Relaxed surfaces of Y2Au2Zn15 (R-3m)

Miller indices refer to the conventional cell with roughly a = 8.9 Å, c = 13.2 Å. A slab's termination, or an adsorbate's site, needn't be the most stable one. Unless it was free, the lattice is the bulk crystal's, which may come from another functional.

A (0001) slab (6 Au, 6 Y and 45 Zn atoms), relaxed in r2SCAN with the first 19 atoms held:
57
Lattice="8.9267 0 0 -4.4633 7.7307 0 0 0 27.0244" pbc="T T F"
Y 0 5.154 12.009
Zn 2.637 0 12.105
Zn 6.29 0 12.105
Zn -1.318 2.283 12.105
Zn 1.318 2.283 12.105
Zn -3.145 5.447 12.105
Zn 3.145 5.447 12.105
Y 4.463 2.577 12.202
Au 0 0 13.553
Zn 4.463 0.081 14.118
Zn 2.302 3.825 14.118
Zn 6.625 3.825 14.118
Zn 0 2.577 14.284
Zn -2.232 6.442 14.284
Zn 2.232 6.442 14.284
Zn 2.302 1.329 14.451
Zn 6.625 1.329 14.451
Zn 4.463 5.072 14.451
Au 0 5.154 15.016
Zn 3.181 0.307 7.68
Zn 5.745 0.307 7.68
Zn 1.857 2.602 7.68
Zn 7.07 2.602 7.68
Zn 3.138 4.822 7.68
Zn 5.788 4.822 7.68
Y 0 0 7.773
Y 0 5.154 7.943
Au 4.463 2.577 9.073
Zn 0 2.653 9.747
Zn -2.165 6.404 9.747
Zn 2.165 6.404 9.747
Zn 2.255 1.302 9.929
Zn 6.671 1.302 9.929
Zn 4.463 5.126 9.929
Zn -2.173 3.899 10.132
Zn 2.173 3.899 10.132
Zn 0 7.663 10.132
Au 0 0 10.667
Y 4.463 2.577 16.273
Zn -1.339 2.895 16.451
Zn 1.339 2.895 16.451
Zn -2.626 5.124 16.451
Zn 2.626 5.124 16.451
Zn -1.287 7.443 16.451
Zn 1.287 7.443 16.451
Y 0 0 16.637
Au 0 5.154 18.303
Zn 2.221 1.283 18.518
Zn 6.705 1.283 18.518
Zn 4.463 5.166 18.518
Zn 0 2.488 18.644
Zn -2.309 6.487 18.644
Zn 2.309 6.487 18.644
Zn 4.463 -0.001 18.814
Zn -2.231 3.866 18.814
Zn 2.231 3.866 18.814
Au 4.463 2.577 19.151

A (10-11) slab (8 Au, 8 Y and 60 Zn atoms), relaxed in r2SCAN:
76
Lattice="6.7497 0 0 1.6936 13.3927 0 0 0 28.6093" pbc="T T F"
Zn 1.191 6.989 7.911
Zn 2.198 4.881 8.614
Zn 6.021 8.316 8.608
Zn 3.227 11.682 8.639
Zn 5.185 1.704 8.651
Zn 3.521 7.268 8.835
Zn 1.784 9.283 8.83
Zn 2.65 0.555 8.926
Zn 0.846 2.527 8.944
Y 5.662 4.977 8.878
Y 6.426 11.622 8.901
Zn 3.38 3 9.799
Zn 4.281 9.707 9.815
Au 0.028 0.047 9.89
Au 7.532 6.607 10.565
Zn 5.061 7.457 10.94
Zn 2.114 10.894 10.888
Zn 4.289 0.759 10.968
Zn 5.864 2.755 11.045
Zn 1.31 4.052 11.017
Zn 3.429 5.485 10.956
Zn 6.763 9.406 10.974
Zn 4.327 12.201 11.054
Au 2.679 8.375 11.618
Au 1.782 1.518 11.658
Zn 5.863 5.176 12.14
Zn 6.787 11.928 12.064
Zn 2.547 12.383 12.95
Zn 5.863 0.967 12.968
Zn 1.693 5.642 13.007
Zn 6.649 7.674 12.993
Y 3.713 3.247 13.239
Zn 7.1 3.342 13.342
Zn 4.191 6.649 13.284
Y 4.557 9.994 13.269
Zn 7.959 10.053 13.281
Zn 5.079 13.313 13.335
Zn 1.281 1.112 14.327
Zn 2.106 7.824 14.283
Zn 5.946 2.287 15.325
Zn 3.037 5.594 15.268
Zn 6.752 9.016 15.275
Zn 3.871 12.276 15.328
Y 7.273 12.335 15.34
Y 6.424 5.688 15.37
Zn 3.488 1.261 15.616
Zn 1.694 3.294 15.602
Zn 4.274 7.969 15.641
Zn 2.534 9.946 15.66
Zn 4.274 3.76 16.469
Zn 5.044 10.4 16.545
Au 0.708 0.561 16.991
Au 1.605 7.418 16.952
Zn 2.077 4.884 17.593
Zn 4.273 6.181 17.565
Zn 5.848 8.177 17.641
Zn 7.504 10.127 17.556
Zn 5.067 12.922 17.635
Zn 5.076 1.479 17.669
Zn 6.708 3.451 17.653
Zn 2.967 11.434 17.721
Au 2.605 2.329 18.044
Au 3.359 8.889 18.719
Zn 6.757 5.936 18.81
Zn 7.55 12.621 18.794
Y 4.475 3.959 19.732
Zn 2.542 6.409 19.665
Zn 7.487 8.381 19.684
Y 5.404 10.707 19.708
Zn 6.616 1.668 19.774
Zn 3.297 13.046 19.78
Zn 4.116 0.62 20.002
Zn 1.19 4.054 19.995
Zn 4.952 7.232 19.958
Zn 1.854 10.646 19.97
Zn 2.196 1.946 20.698

A (11-20) slab (6 Au, 6 Y and 45 Zn atoms), relaxed in r2SCAN with the first 19 atoms held:
57
Lattice="6.7497 0 0 1.6936 9.984 0 0 0 27.3717" pbc="T T F"
Zn 2.59 3.518 12.113
Zn 5.853 6.466 12.113
Zn 0 0 12.622
Zn 2.53 0.933 12.956
Zn 0.423 2.496 13.027
Zn 1.27 7.488 13.027
Zn 5.914 9.051 12.956
Zn 5.067 4.059 13.097
Zn 3.376 5.925 13.097
Zn 0.847 4.992 13.432
Zn 5.006 1.474 13.94
Zn 3.437 8.51 13.94
Zn 3.375 0 15.258
Au 0.935 1.106 15.258
Y 2.877 3.402 15.258
Zn 6.235 3.508 15.258
Zn 2.209 6.476 15.258
Y 5.566 6.582 15.258
Au 7.508 8.878 15.258
Zn 4.807 1.627 7.947
Zn 3.636 8.357 7.947
Zn 5.195 4.128 8.432
Zn 0.847 4.992 8.442
Zn 3.248 5.856 8.432
Zn 7.147 2.491 8.475
Zn 1.297 7.493 8.475
Zn 2.43 0.808 8.587
Zn 6.013 9.176 8.587
Zn 0 0 8.854
Zn 2.796 3.336 8.89
Zn 5.648 6.648 8.89
Zn 4.222 4.992 10.71
Zn 1.346 1.507 10.758
Zn 7.097 8.477 10.758
Y 4.696 1.584 10.89
Au 6.662 3.874 10.85
Au 1.782 6.11 10.85
Y 3.747 8.4 10.89
Zn 5.021 1.469 16.566
Zn 3.422 8.515 16.566
Zn 0.847 4.992 17.034
Zn 0.475 2.502 17.446
Zn 5.027 4.037 17.433
Zn 3.416 5.947 17.433
Zn 7.968 7.482 17.446
Zn 2.535 0.95 17.606
Zn 5.908 9.034 17.606
Zn 0 0 17.9
Zn 2.53 3.57 18.63
Zn 5.914 6.414 18.63
Y 4.726 1.545 19.605
Y 3.718 8.439 19.605
Au 6.602 3.837 19.674
Au 1.841 6.147 19.674
Zn 1.305 1.542 19.84
Zn 7.139 8.442 19.84
Zn 4.222 4.992 19.89

A (01-12) slab (6 Au, 6 Y and 45 Zn atoms), relaxed in r2SCAN with the first 19 atoms held:
57
Lattice="6.7497 0 0 0 8.9267 0 0 0 29.3432" pbc="T T F"
Zn 1.681 0 12.642
Zn 5.056 2.637 12.642
Zn 5.056 6.29 12.642
Zn 2.526 2.302 13.575
Zn 2.526 6.625 13.575
Au 4.121 0 13.748
Zn 0.05 1.318 14.116
Zn 3.694 4.463 14.126
Zn 0.05 7.608 14.116
Y 0.336 4.463 14.232
Zn 4.633 2.232 15.138
Zn 4.633 6.695 15.138
Y 2.179 0 16.044
Zn 5.571 0 16.15
Zn 2.466 3.145 16.16
Zn 2.466 5.782 16.16
Au 5.144 4.463 16.528
Zn 6.739 2.161 16.701
Zn 6.739 6.765 16.701
Zn 5.755 1.928 7.76
Zn 5.755 6.998 7.76
Zn 2.802 4.463 7.926
Zn 3.264 2.161 8.639
Au 5.258 4.463 8.557
Zn 3.264 6.766 8.639
Zn 4.471 0 8.918
Zn 0.915 3.127 8.933
Zn 0.915 5.799 8.933
Y 1.143 0 9.252
Zn 5.439 2.285 10.213
Zn 5.439 6.642 10.213
Y 3.095 4.463 11.096
Zn 6.522 4.463 11.1
Zn 3.318 1.3 11.166
Zn 3.318 7.626 11.166
Au 5.973 0 11.472
Zn 0.868 2.288 11.65
Zn 0.868 6.639 11.65
Zn 0.84 4.463 17.591
Zn 4.188 1.842 17.706
Zn 4.188 7.085 17.706
Zn 1.701 2.201 18.59
Zn 1.701 6.726 18.59
Au 3.296 4.463 18.751
Zn 5.916 3.165 19.048
Zn 5.916 5.761 19.048
Zn 2.811 0 19.089
Y 6.264 0 19.187
Zn 3.719 2.402 20.425
Zn 3.719 6.524 20.425
Y 1.298 4.463 20.937
Zn 1.606 1.296 21.172
Zn 1.606 7.631 21.172
Au 4.301 0 21.345
Zn 5.006 4.463 21.269
Zn 6.021 2.089 21.559
Zn 6.021 6.837 21.559

A (01-15) slab (10 Au, 10 Y and 75 Zn atoms), relaxed in r2SCAN with the first 34 atoms held:
95
Lattice="8.9267 0 0 4.4633 13.6018 0 0 0 27.5532" pbc="T T F"
Zn 2.302 2.179 12.047
Zn 6.625 2.179 12.047
Zn 4.463 3.468 11.962
Y 8.927 9.041 12.1
Zn 3.145 9.35 12.097
Zn 5.782 9.35 12.097
Au 8.927 3.726 12.472
Zn 8.927 1.051 12.604
Au 4.463 11.977 12.737
Zn 7.608 6.353 13.111
Zn 10.245 6.353 13.111
Y 4.463 6.662 13.109
Zn 8.927 12.235 13.246
Zn 6.765 13.524 13.162
Zn 11.088 13.524 13.162
Zn 2.637 4.19 13.843
Zn 6.29 4.19 13.843
Zn 6.695 10.991 13.843
Zn 11.158 10.991 13.843
Zn 4.463 9.747 14.44
Zn 6.625 8.458 14.524
Zn 11.229 8.458 14.524
Y 4.463 1.718 14.577
Zn 1.318 2.027 14.575
Zn 7.608 2.027 14.575
Au 8.927 10.005 14.949
Zn 8.927 7.329 15.082
Au 8.927 4.654 15.215
Zn 2.302 6.201 15.639
Zn 6.625 6.201 15.639
Zn 7.608 12.632 15.589
Zn 10.245 12.632 15.589
Y 4.463 12.941 15.586
Zn 4.463 4.912 15.724
Zn 4.466 1.901 7.903
Au 8.929 12.972 7.994
Zn 2.201 0.922 8.33
Zn 6.733 0.925 8.323
Zn 3.043 7.063 8.359
Zn 5.888 7.055 8.36
Y 8.929 7.722 8.406
Zn 4.465 13.351 8.415
Zn 7.457 5.149 8.711
Zn 10.406 5.15 8.715
Zn 6.674 11.935 8.71
Zn 11.183 11.937 8.71
Zn 5.883 3.2 9.444
Zn 8.928 10.722 9.374
Zn 3.052 3.198 9.451
Zn 6.747 9.481 9.57
Zn 11.11 9.481 9.566
Y 8.931 2.662 9.708
Au 4.465 10.977 9.772
Au 4.463 5.567 10.117
Zn 4.466 8.309 10.138
Zn 5.794 13.594 10.698
Zn 12.058 13.598 10.694
Y 4.464 0.374 10.752
Zn 8.928 5.969 10.841
Zn 6.754 7.252 10.838
Zn 11.101 7.253 10.839
Zn 2.231 4.7 11.31
Zn 6.697 4.7 11.309
Zn 7.111 11.493 11.327
Zn 10.745 11.493 11.326
Zn 2.251 3.683 16.364
Zn 6.676 3.683 16.362
Zn 6.263 10.487 16.365
Zn 11.585 10.487 16.367
Zn 2.169 1.132 16.854
Zn 6.757 1.131 16.852
Zn 8.926 2.457 16.869
Y 4.463 7.96 16.954
Zn 7.608 8.393 16.972
Zn 10.243 8.392 16.974
Zn 4.461 0.066 17.53
Au 4.465 2.849 17.638
Au 8.925 10.998 17.936
Y 8.925 5.698 18.002
Zn 3.139 5.269 18.244
Zn 5.783 5.27 18.237
Zn 6.644 12.493 18.153
Zn 11.206 12.494 18.157
Zn 4.462 11.259 18.33
Zn 1.605 3.257 18.944
Zn 7.314 3.257 18.942
Zn 6.72 10.01 18.968
Zn 11.13 10.01 18.97
Y 8.925 0.714 19.275
Zn 3.049 1.27 19.332
Zn 5.874 1.266 19.332
Zn 6.624 7.411 19.283
Zn 11.224 7.41 19.288
Zn 8.926 8.578 19.269
Au 4.462 8.888 19.645
